Relaxed surfaces of Ir3RePt2 (P2/m)

Miller indices refer to the conventional cell with roughly a = 4.7 Å, b = 2.7 Å, c = 13.5 Å, beta = 90.1°. A slab's termination, or an adsorbate's site, needn't be the most stable one. Unless it was free, the lattice is the bulk crystal's, which may come from another functional.

A (001) slab (6 Ir, 4 Pt and 2 Re atoms), relaxed in RPBE:
12
Lattice="2.7616 0 0 0 4.8084 0 0 0 25.7488" pbc="T T F"
Pt 0 1.571 7.25
Pt 1.381 4.007 7.266
Re 0 4.802 9.527
Ir 1.381 2.402 9.589
Ir 1.381 0.792 11.718
Ir 0 3.24 11.701
Ir 0 1.569 14.047
Ir 1.381 4.017 14.031
Re 0 0.007 16.222
Ir 1.381 2.407 16.16
Pt 1.381 0.801 18.483
Pt 0 3.237 18.499

A (001) slab with CO added as an adsorbate (1 C, 12 Ir, 1 O, 8 Pt and 4 Re atoms), relaxed in RPBE with the first 16 atoms held:
26
Lattice="-5.5231 0 0 -2.7616 -4.8084 0 0 0 25.7488" pbc="T T F"
Pt -5.523 -3.237 6
Pt -2.762 -3.237 6
Pt -4.142 -0.801 6.016
Pt -1.381 -0.801 6.016
Ir -6.904 -2.407 8.339
Ir -4.142 -2.407 8.339
Re -5.523 -0.007 8.277
Re -2.762 -0.007 8.277
Ir -6.904 -4.017 10.468
Ir -4.142 -4.017 10.468
Ir -5.523 -1.569 10.451
Ir -2.762 -1.569 10.451
Ir -5.523 -3.24 12.797
Ir -2.762 -3.24 12.797
Ir -4.142 -0.792 12.781
Ir -1.381 -0.792 12.781
Ir -4.122 -2.385 14.936
Ir -1.403 -2.383 14.937
Re -5.524 -4.791 14.981
Re -2.76 -4.805 14.963
Pt -6.898 -4.028 17.195
Pt -4.147 -4.029 17.194
Pt -5.522 -1.588 17.206
Pt -2.76 -1.627 17.494
C -2.76 -1.715 19.368
O -2.76 -1.717 20.524

A (001) slab with CO added as an adsorbate (1 C, 12 Ir, 1 O, 8 Pt and 4 Re atoms), relaxed in RPBE with the first 16 atoms held:
26
Lattice="-5.5231 0 0 -2.7616 -4.8084 0 0 0 25.7488" pbc="T T F"
Pt -5.523 -3.237 6
Pt -2.762 -3.237 6
Pt -4.142 -0.801 6.016
Pt -1.381 -0.801 6.016
Ir -6.904 -2.407 8.339
Ir -4.142 -2.407 8.339
Re -5.523 -0.007 8.277
Re -2.762 -0.007 8.277
Ir -6.904 -4.017 10.468
Ir -4.142 -4.017 10.468
Ir -5.523 -1.569 10.451
Ir -2.762 -1.569 10.451
Ir -5.523 -3.24 12.797
Ir -2.762 -3.24 12.797
Ir -4.142 -0.792 12.781
Ir -1.381 -0.792 12.781
Ir -6.904 -2.405 14.912
Re -5.51 -4.778 14.959
Re -2.774 -4.778 14.959
Ir -4.142 -2.353 14.973
Pt -6.903 -4.069 17.214
Pt -4.142 -4.005 17.203
Pt -5.528 -1.621 17.367
Pt -2.756 -1.621 17.366
C -1.382 -1.498 18.893
O -1.38 -1.465 20.07
